Relaxed point defects in Cr2O3 (R-3c)

Each is one defect in a periodic cell, named by the atoms that it adds and removes. Nearby atoms may have rearranged, and its site needn't be the most stable one. Unless it was free, the lattice is the bulk crystal's, which may come from another functional.

One Cr vacancy (Cr47O72), relaxed in r2SCAN+U:
119
Lattice="0 5.7348 -9.0902 -9.933 -2.8674 4.5451 2.4833 1.4337 18.1803" pbc="T T T"
Cr -0.008 5.738 -6.886
O -0.872 4.384 -5.768
Cr -2.347 4.381 -4.734
O -6.684 2.99 -3.416
O -1.7 3.01 -3.418
O -4.008 4.268 -3.409
Cr -4.982 2.861 -2.457
Cr 0.025 2.893 -2.484
Cr -2.513 4.286 -2.069
O -8.339 2.798 -1.222
O -5.806 1.549 -1.09
O -0.768 1.569 -1.143
O -3.476 2.841 -1.122
O -5.728 4.186 -1.13
O -0.758 4.182 -1.141
Cr -2.486 1.432 -0.186
Cr -7.602 1.52 -0.189
Cr -0.012 5.733 -0.193
Cr -4.997 2.863 0.203
Cr -0.006 2.861 0.198
O -6.673 0.137 1.136
O -8.886 1.34 1.142
O -4.015 1.432 1.141
O -6.739 2.767 1.127
O -1.744 2.767 1.126
O 0.749 4.418 1.148
O -1.709 0.134 1.159
O -4.215 4.416 1.153
Cr -4.965 0.003 2.087
Cr -2.488 4.299 2.095
Cr -7.437 1.423 2.475
Cr -2.498 1.456 2.453
Cr -0.012 5.723 2.486
O -0.747 1.427 3.32
O -5.73 -1.306 3.418
O -8.415 -0.005 3.422
O -3.42 0.005 3.43
O -5.708 1.317 3.425
O -8.228 2.991 3.404
O -3.257 2.992 3.42
O -5.956 4.293 3.409
O -0.941 4.251 3.456
Cr -7.459 -1.436 4.36
Cr -0.011 2.705 4.357
Cr -4.978 2.873 4.367
Cr -4.956 -0.01 4.751
Cr -2.482 4.29 4.754
O -8.976 -1.454 5.7
O -1.862 -0.152 5.689
O -6.693 -0.112 5.684
O -4.218 1.555 5.699
O 0.786 1.677 5.685
O -1.525 2.827 5.673
O -6.5 2.865 5.696
O -4.217 4.188 5.699
O 0.721 4.193 5.674
Cr -7.463 1.429 6.637
Cr -2.488 1.392 6.61
Cr -0.019 5.74 6.63
Cr -7.438 -1.435 6.998
Cr -4.975 2.869 7.028
Cr -0.01 2.89 7.019
O -8.228 0.09 7.974
O -3.257 0.113 7.971
O -5.948 1.431 7.97
O -0.975 1.425 7.95
O -8.219 2.744 7.965
O -3.24 2.742 7.956
O -5.732 4.428 7.972
O -0.78 4.437 7.97
O 1.504 5.738 7.961
Cr -4.976 0.002 8.914
Cr -2.495 4.301 8.912
Cr -7.477 1.43 9.299
Cr -2.488 1.433 9.29
Cr -0.004 5.746 9.298
O -6.493 0.003 10.245
O -1.527 -0.006 10.242
O -4.213 1.314 10.242
O 0.739 1.314 10.245
O -6.705 2.983 10.239
O -1.732 2.99 10.244
O -4.006 4.309 10.247
O 0.948 4.284 10.22
O -1.728 5.618 10.241
Cr -7.499 -1.416 11.151
Cr -4.974 2.87 11.182
Cr -0.011 2.871 11.185
Cr -4.974 -0.005 11.573
Cr -2.48 4.312 11.58
O -8.218 -0.109 12.51
O -3.241 -0.124 12.518
O -5.735 1.555 12.513
O -0.771 1.561 12.518
O -3.459 2.875 12.517
O 1.507 2.861 12.507
O -5.738 4.183 12.509
O -0.741 4.24 12.545
Cr -7.46 1.441 13.45
Cr -2.495 1.437 13.461
Cr -7.467 -1.438 13.831
Cr -4.988 2.872 13.844
Cr -0.006 2.886 13.841
O -6.695 0.115 14.774
O -1.746 0.124 14.793
O -4.018 1.44 14.788
O 0.952 1.44 14.78
O -1.736 2.749 14.792
O -6.722 2.761 14.795
Cr -4.979 0.007 15.731
Cr -7.473 1.417 16.089
Cr -2.51 1.443 16.128
O -3.463 0.004 17.06
O -5.756 1.338 17.067
O -0.773 1.32 17.061
Cr -7.459 -1.436 18
Cr -4.969 0.019 18.392
O -6.698 -0.119 19.329
Cr -7.464 -1.429 20.657
